Relaxed structures from a DFT study of these cases:
- Si in place of one Ir atom in the top plane of the Ir(111) surface
- Si in place of one Ir atom 2.2 Å below the Ir(111) surface
- Si in place of one Ir atom 4.4 Å below the Ir(111) surface

They can include metastable forms, forms that only their symmetry keeps from distorting, and reference structures, such as a clean host or a free molecule. Many lattices were held, and may come from another functional. Learned potentials proposed many of the starting structures, and made any amorphous part.

A slab (53 Ir and 1 Si atoms), relaxed in rev-vdW-DF2 with the first 18 atoms held:
54
Lattice="8.1915 0 0 -4.0958 7.0941 0 0 0 24.6" pbc="T T F"
Ir 1.365 0.788 5.5
Ir 4.096 0.788 5.5
Ir 6.826 0.788 5.5
Ir 0 3.153 5.5
Ir 2.731 3.153 5.5
Ir 5.461 3.153 5.5
Ir -1.365 5.518 5.5
Ir 1.365 5.518 5.5
Ir 4.096 5.518 5.5
Ir 0 0 7.73
Ir 2.731 0 7.73
Ir 5.461 0 7.73
Ir -1.365 2.365 7.73
Ir 1.365 2.365 7.73
Ir 4.096 2.365 7.73
Ir -2.73 4.729 7.73
Ir 0 4.729 7.73
Ir 2.73 4.729 7.73
Ir 0.002 1.573 9.935
Ir 2.73 1.577 9.945
Ir 5.458 1.573 9.935
Ir -1.365 3.941 9.949
Ir 1.37 3.941 9.935
Ir 4.092 3.941 9.935
Ir -2.732 6.31 9.935
Ir 0.002 6.31 9.935
Ir 2.731 6.306 9.937
Ir 1.36 0.786 12.175
Ir 4.1 0.785 12.175
Ir 6.826 0.793 12.171
Ir -0.004 3.155 12.156
Ir 2.73 3.158 12.175
Ir 5.465 3.155 12.156
Ir -1.365 5.513 12.156
Ir 1.361 5.515 12.171
Ir 4.1 5.515 12.171
Ir 2.73 0.013 14.392
Ir 5.461 0 14.394
Ir 8.191 0 14.395
Ir -1.365 2.376 14.378
Ir 1.377 2.358 14.392
Ir 4.084 2.358 14.393
Ir -2.721 4.724 14.378
Ir -0.01 4.724 14.377
Ir 2.73 4.73 14.395
Si 2.734 1.576 16.499
Ir -0.018 1.568 16.572
Ir 5.48 1.568 16.571
Ir -1.365 3.941 16.565
Ir 1.363 3.96 16.572
Ir 4.099 3.962 16.571
Ir -2.747 6.293 16.571
Ir 0.016 6.294 16.571
Ir 2.731 6.306 16.6

A slab (53 Ir and 1 Si atoms), relaxed in rev-vdW-DF2 with the first 18 atoms held:
54
Lattice="8.1915 0 0 -4.0958 7.0941 0 0 0 24.6" pbc="T T F"
Ir 1.365 0.788 5.5
Ir 4.096 0.788 5.5
Ir 6.826 0.788 5.5
Ir 0 3.153 5.5
Ir 2.731 3.153 5.5
Ir 5.461 3.153 5.5
Ir -1.365 5.518 5.5
Ir 1.365 5.518 5.5
Ir 4.096 5.518 5.5
Ir 0 0 7.73
Ir 2.731 0 7.73
Ir 5.461 0 7.73
Ir -1.365 2.365 7.73
Ir 1.365 2.365 7.73
Ir 4.096 2.365 7.73
Ir -2.73 4.729 7.73
Ir 0 4.729 7.73
Ir 2.73 4.729 7.73
Ir -0.002 1.575 9.936
Ir 2.733 1.575 9.936
Ir 5.461 1.573 9.936
Ir -1.365 3.941 9.938
Ir 1.365 3.944 9.936
Ir 4.096 3.941 9.938
Ir -2.73 6.306 9.938
Ir 0.003 6.307 9.936
Ir 2.728 6.307 9.935
Ir 1.365 0.79 12.172
Ir 4.104 0.784 12.172
Ir 6.818 0.784 12.173
Ir 5.461 3.149 12.168
Ir 0.001 3.152 12.172
Ir 2.729 3.152 12.172
Ir -1.361 5.52 12.168
Ir 1.365 5.527 12.173
Ir 4.092 5.52 12.168
Ir 2.761 0.002 14.376
Ir 8.16 0.003 14.376
Ir 4.109 2.337 14.376
Ir 6.813 2.337 14.376
Ir 1.364 2.364 14.373
Ir -2.73 4.73 14.386
Ir 0.017 4.755 14.376
Ir 2.712 4.755 14.376
Si 5.46 0 14.455
Ir 5.46 1.538 16.54
Ir -1.369 3.945 16.537
Ir 4.101 3.945 16.536
Ir -2.732 6.3 16.537
Ir 0.034 6.326 16.539
Ir 2.696 6.327 16.539
Ir 0.002 1.578 16.55
Ir 2.729 1.578 16.55
Ir 1.365 3.939 16.55

A slab (53 Ir and 1 Si atoms), relaxed in rev-vdW-DF2 with the first 18 atoms held:
54
Lattice="8.1915 0 0 -4.0958 7.0941 0 0 0 24.6" pbc="T T F"
Ir 1.365 0.788 5.5
Ir 4.096 0.788 5.5
Ir 6.826 0.788 5.5
Ir 0 3.153 5.5
Ir 2.731 3.153 5.5
Ir 5.461 3.153 5.5
Ir -1.365 5.518 5.5
Ir 1.365 5.518 5.5
Ir 4.096 5.518 5.5
Ir 0 0 7.73
Ir 2.731 0 7.73
Ir 5.461 0 7.73
Ir -1.365 2.365 7.73
Ir 1.365 2.365 7.73
Ir 4.096 2.365 7.73
Ir -2.73 4.729 7.73
Ir 0 4.729 7.73
Ir 2.73 4.729 7.73
Ir -0.005 1.574 9.941
Ir 2.731 1.575 9.941
Ir 5.466 1.574 9.942
Ir -1.365 3.948 9.942
Ir 1.364 3.942 9.941
Ir 4.097 3.942 9.942
Ir -2.725 6.303 9.942
Ir -0.006 6.302 9.942
Ir 2.731 6.311 9.941
Ir 1.378 0.769 12.167
Ir 4.082 0.77 12.167
Ir 6.826 0.788 12.168
Ir -0.01 3.174 12.166
Ir 2.73 3.153 12.16
Ir 5.471 3.174 12.167
Si -1.363 5.519 12.15
Ir 1.342 5.515 12.167
Ir 4.119 5.516 12.167
Ir -1.365 2.368 14.373
Ir 1.369 2.368 14.373
Ir 4.092 2.367 14.373
Ir -2.716 4.738 14.382
Ir -0.015 4.738 14.381
Ir 2.73 4.725 14.372
Ir -4.093 7.093 14.374
Ir -1.366 7.078 14.382
Ir 1.362 7.092 14.373
Ir 0.006 1.58 16.551
Ir 2.731 1.587 16.565
Ir 5.456 1.579 16.551
Ir -1.365 3.941 16.571
Ir 1.374 3.936 16.564
Ir 4.086 3.936 16.565
Ir -2.731 6.306 16.572
Ir 0 6.306 16.572
Ir 2.73 6.3 16.551
